Relaxed structures: FrZnAs

In FrZnAs, one Zn atom in 8 was replaced by Cd, In or Hg. All runs used one cell of 24 atoms, in which the atoms and the lattice relaxed.

FrZnAs (P63/mmc), relaxed in optPBE-vdW (VASP):
{"group": "P6_3/mmc", "cell": {"a": 4.352, "c": 12.114}, "sites": [["As", "2c", "1/3", "2/3", 0.25], ["Fr", "2a", 0, 0, 0], ["Zn", "2d", "1/3", "2/3", 0.75]]}

FrZnAs (P63/mmc), relaxed in r2SCAN+D4 (our DFT code):
{"group": "P6_3/mmc", "cell": {"a": 4.245, "c": 12.05}, "sites": [["As", "2c", "1/3", "2/3", 0.25], ["Fr", "2a", 0, 0, 0], ["Zn", "2d", "1/3", "2/3", 0.75]]}

FrZnAs (P63/mmc), relaxed in HSE06 (VASP):
{"group": "P6_3/mmc", "cell": {"a": 4.291, "c": 12.07}, "sites": [["As", "2c", "1/3", "2/3", 0.25], ["Fr", "2a", 0, 0, 0], ["Zn", "2d", "1/3", "2/3", 0.75]]}

Cd substituting for Zn in FrZnAs (P63/mmc), 1 in 8, relaxed in r2SCAN (our DFT code):
{"group": "P-6m2", "cell": {"a": 8.605, "c": 12.117}, "sites": [["As", "1b", 0, 0, 0.5], ["As", "1e", "2/3", "1/3", 0], ["As", "3j", 0.1737, 0.3475, 0], ["As", "3k", 0.5001, 0.0003, 0.5], ["Cd", "1a", 0, 0, 0], ["Fr", "2h", "1/3", "2/3", 0.2515], ["Fr", "6n", 0.3345, 0.1673, 0.2503], ["Zn", "1f", "2/3", "1/3", 0.5], ["Zn", "3j", 0.5005, 0.0009, 0], ["Zn", "3k", 0.1666, 0.3333, 0.5]]}

Cd substituting for Zn in FrZnAs (P63/mmc), 1 in 8, relaxed in PBEsol (our DFT code):
{"group": "P-6m2", "cell": {"a": 8.549, "c": 11.857}, "sites": [["As", "1b", 0, 0, 0.5], ["As", "1e", "2/3", "1/3", 0], ["As", "3j", 0.1737, 0.3473, 0], ["As", "3k", 0.5001, 0.0003, 0.5], ["Cd", "1a", 0, 0, 0], ["Fr", "2h", "1/3", "2/3", 0.2522], ["Fr", "6n", 0.3343, 0.1671, 0.251], ["Zn", "1f", "2/3", "1/3", 0.5], ["Zn", "3j", 0.5008, 0.0016, 0], ["Zn", "3k", 0.1666, 0.3333, 0.5]]}

Cd substituting for Zn in FrZnAs (P63/mmc), 1 in 8, relaxed in optPBE-vdW (VASP):
{"group": "P-6m2", "cell": {"a": 8.79, "c": 12.097}, "sites": [["As", "1b", 0, 0, 0.5], ["As", "1e", "2/3", "1/3", 0], ["As", "3j", 0.1735, 0.347, 0], ["As", "3k", 0.5001, 0.0002, 0.5], ["Cd", "1a", 0, 0, 0], ["Fr", "2h", "1/3", "2/3", 0.252], ["Fr", "6n", 0.3345, 0.1673, 0.251], ["Zn", "1f", "2/3", "1/3", 0.5], ["Zn", "3j", 0.5005, 0.0011, 0], ["Zn", "3k", 0.1666, 0.3332, 0.5]]}

Cd substituting for Zn in FrZnAs (P63/mmc), 1 in 8, relaxed in r2SCAN+D4 (our DFT code):
{"group": "P-6m2", "cell": {"a": 8.573, "c": 12.038}, "sites": [["As", "1b", 0, 0, 0.5], ["As", "1e", "2/3", "1/3", 0], ["As", "3j", 0.1738, 0.3476, 0], ["As", "3k", 0.5001, 0.0003, 0.5], ["Cd", "1a", 0, 0, 0], ["Fr", "2h", "1/3", "2/3", 0.2515], ["Fr", "6n", 0.3345, 0.1672, 0.2503], ["Zn", "1f", "2/3", "1/3", 0.5], ["Zn", "3j", 0.5006, 0.0011, 0], ["Zn", "3k", 0.1666, 0.3333, 0.5]]}

Cd substituting for Zn in FrZnAs (P63/mmc), 1 in 8, relaxed in HSE06 (VASP):
{"group": "P-6m2", "cell": {"a": 8.667, "c": 12.085}, "sites": [["As", "1b", 0, 0, 0.5], ["As", "1e", "2/3", "1/3", 0], ["As", "3j", 0.1732, 0.3464, 0], ["As", "3k", 0.5001, 0.0003, 0.5], ["Cd", "1a", 0, 0, 0], ["Fr", "2h", "1/3", "2/3", 0.2511], ["Fr", "6n", 0.3346, 0.1673, 0.2504], ["Zn", "1f", "2/3", "1/3", 0.5], ["Zn", "3j", 0.5004, 0.0008, 0], ["Zn", "3k", 0.1667, 0.3333, 0.5]]}

In substituting for Zn in FrZnAs (P63/mmc), 1 in 8, spin-polarized, relaxed in r2SCAN (our DFT code):
{"group": "P-6m2", "cell": {"a": 8.614, "c": 12.24}, "sites": [["As", "1b", 0, 0, 0.5], ["As", "1e", "2/3", "1/3", 0], ["As", "3j", 0.1751, 0.3503, 0], ["As", "3k", 0.0001, 0.5001, 0.5], ["Fr", "2h", "1/3", "2/3", 0.2568], ["Fr", "6n", 0.3367, 0.1683, 0.257], ["In", "1a", 0, 0, 0], ["Zn", "1f", "2/3", "1/3", 0.5], ["Zn", "3j", 0.5032, 0.0064, 0], ["Zn", "3k", 0.1665, 0.3331, 0.5]]}

In substituting for Zn in FrZnAs (P63/mmc), 1 in 8, spin-polarized, relaxed in PBEsol (our DFT code):
{"group": "P-6m2", "cell": {"a": 8.56, "c": 11.946}, "sites": [["As", "1b", 0, 0, 0.5], ["As", "1e", "2/3", "1/3", 0], ["As", "3j", 0.1755, 0.3509, 0], ["As", "3k", 0.0001, 0.5001, 0.5], ["Fr", "2h", "1/3", "2/3", 0.2571], ["Fr", "6n", 0.3364, 0.1682, 0.2568], ["In", "1a", 0, 0, 0], ["Zn", "1f", "2/3", "1/3", 0.5], ["Zn", "3j", 0.5033, 0.0066, 0], ["Zn", "3k", 0.1665, 0.3331, 0.5]]}

In substituting for Zn in FrZnAs (P63/mmc), 1 in 8, spin-polarized, relaxed in optPBE-vdW (VASP):
{"group": "P-6m2", "cell": {"a": 8.803, "c": 12.186}, "sites": [["As", "1b", 0, 0, 0.5], ["As", "1e", "2/3", "1/3", 0], ["As", "3j", 0.1747, 0.3494, 0], ["As", "3k", 0.0001, 0.5001, 0.5], ["Fr", "2h", "1/3", "2/3", 0.2566], ["Fr", "6n", 0.3364, 0.1682, 0.2572], ["In", "1a", 0, 0, 0], ["Zn", "1f", "2/3", "1/3", 0.5], ["Zn", "3j", 0.5034, 0.0068, 0], ["Zn", "3k", 0.1666, 0.3331, 0.5]]}

In substituting for Zn in FrZnAs (P63/mmc), 1 in 8, spin-polarized, relaxed in r2SCAN+D4 (our DFT code):
{"group": "P-6m2", "cell": {"a": 8.571, "c": 12.152}, "sites": [["As", "1b", 0, 0, 0.5], ["As", "1e", "2/3", "1/3", 0], ["As", "3j", 0.1754, 0.3508, 0], ["As", "3k", 0.0002, 0.5001, 0.5], ["Fr", "2h", "1/3", "2/3", 0.2562], ["Fr", "6n", 0.3362, 0.1681, 0.256], ["In", "1a", 0, 0, 0], ["Zn", "1f", "2/3", "1/3", 0.5], ["Zn", "3j", 0.5031, 0.0062, 0], ["Zn", "3k", 0.1666, 0.3331, 0.5]]}

In substituting for Zn in FrZnAs (P63/mmc), 1 in 8, spin-polarized, relaxed in HSE06 (VASP):
{"group": "P-6m2", "cell": {"a": 8.637, "c": 12.216}, "sites": [["As", "1b", 0, 0, 0.5], ["As", "1e", "2/3", "1/3", 0], ["As", "3j", 0.1743, 0.3485, 0], ["As", "3k", 0.0002, 0.5001, 0.5], ["Fr", "2h", "1/3", "2/3", 0.2567], ["Fr", "6n", 0.3362, 0.1681, 0.2567], ["In", "1a", 0, 0, 0], ["Zn", "1f", "2/3", "1/3", 0.5], ["Zn", "3j", 0.5031, 0.0062, 0], ["Zn", "3k", 0.1667, 0.3334, 0.5]]}

Hg substituting for Zn in FrZnAs (P63/mmc), 1 in 8, relaxed in r2SCAN (our DFT code):
{"group": "P-6m2", "cell": {"a": 8.607, "c": 12.103}, "sites": [["As", "1b", 0, 0, 0.5], ["As", "1e", "2/3", "1/3", 0], ["As", "3j", 0.1748, 0.3497, 0], ["As", "3k", 0.5002, 0.0005, 0.5], ["Fr", "2h", "1/3", "2/3", 0.2528], ["Fr", "6n", 0.3329, 0.1665, 0.2495], ["Hg", "1a", 0, 0, 0], ["Zn", "1f", "2/3", "1/3", 0.5], ["Zn", "3j", 0.501, 0.0021, 0], ["Zn", "3k", 0.1666, 0.3332, 0.5]]}

Hg substituting for Zn in FrZnAs (P63/mmc), 1 in 8, relaxed in PBEsol (our DFT code):
{"group": "P-6m2", "cell": {"a": 8.553, "c": 11.844}, "sites": [["As", "1b", 0, 0, 0.5], ["As", "1e", "2/3", "1/3", 0], ["As", "3j", 0.1746, 0.3493, 0], ["As", "3k", 0.5002, 0.0004, 0.5], ["Fr", "2h", "1/3", "2/3", 0.2531], ["Fr", "6n", 0.3332, 0.1666, 0.2505], ["Hg", "1a", 0, 0, 0], ["Zn", "1f", "2/3", "1/3", 0.5], ["Zn", "3j", 0.5014, 0.0027, 0], ["Zn", "3k", 0.1666, 0.3332, 0.5]]}

Hg substituting for Zn in FrZnAs (P63/mmc), 1 in 8, relaxed in optPBE-vdW (VASP):
{"group": "P-6m2", "cell": {"a": 8.8, "c": 12.079}, "sites": [["As", "1b", 0, 0, 0.5], ["As", "1e", "2/3", "1/3", 0], ["As", "3j", 0.175, 0.3499, 0], ["As", "3k", 0.5002, 0.0005, 0.5], ["Fr", "2h", "1/3", "2/3", 0.2535], ["Fr", "6n", 0.333, 0.1665, 0.25], ["Hg", "1a", 0, 0, 0], ["Zn", "1f", "2/3", "1/3", 0.5], ["Zn", "3j", 0.5012, 0.0024, 0], ["Zn", "3k", 0.1666, 0.3331, 0.5]]}

Hg substituting for Zn in FrZnAs (P63/mmc), 1 in 8, relaxed in r2SCAN+D4 (our DFT code):
{"group": "P-6m2", "cell": {"a": 8.575, "c": 12.025}, "sites": [["As", "1b", 0, 0, 0.5], ["As", "1e", "2/3", "1/3", 0], ["As", "3j", 0.1749, 0.3498, 0], ["As", "3k", 0.5002, 0.0005, 0.5], ["Fr", "2h", "1/3", "2/3", 0.2528], ["Fr", "6n", 0.333, 0.1665, 0.2495], ["Hg", "1a", 0, 0, 0], ["Zn", "1f", "2/3", "1/3", 0.5], ["Zn", "3j", 0.5011, 0.0022, 0], ["Zn", "3k", 0.1666, 0.3332, 0.5]]}

Hg substituting for Zn in FrZnAs (P63/mmc), 1 in 8, relaxed in HSE06 (VASP):
{"group": "P-6m2", "cell": {"a": 8.662, "c": 12.058}, "sites": [["As", "1b", 0, 0, 0.5], ["As", "1e", "2/3", "1/3", 0], ["As", "3j", 0.174, 0.348, 0], ["As", "3k", 0.5002, 0.0004, 0.5], ["Fr", "2h", "1/3", "2/3", 0.2526], ["Fr", "6n", 0.3332, 0.1666, 0.2496], ["Hg", "1a", 0, 0, 0], ["Zn", "1f", "2/3", "1/3", 0.5], ["Zn", "3j", 0.5009, 0.0018, 0], ["Zn", "3k", 0.1666, 0.3332, 0.5]]}
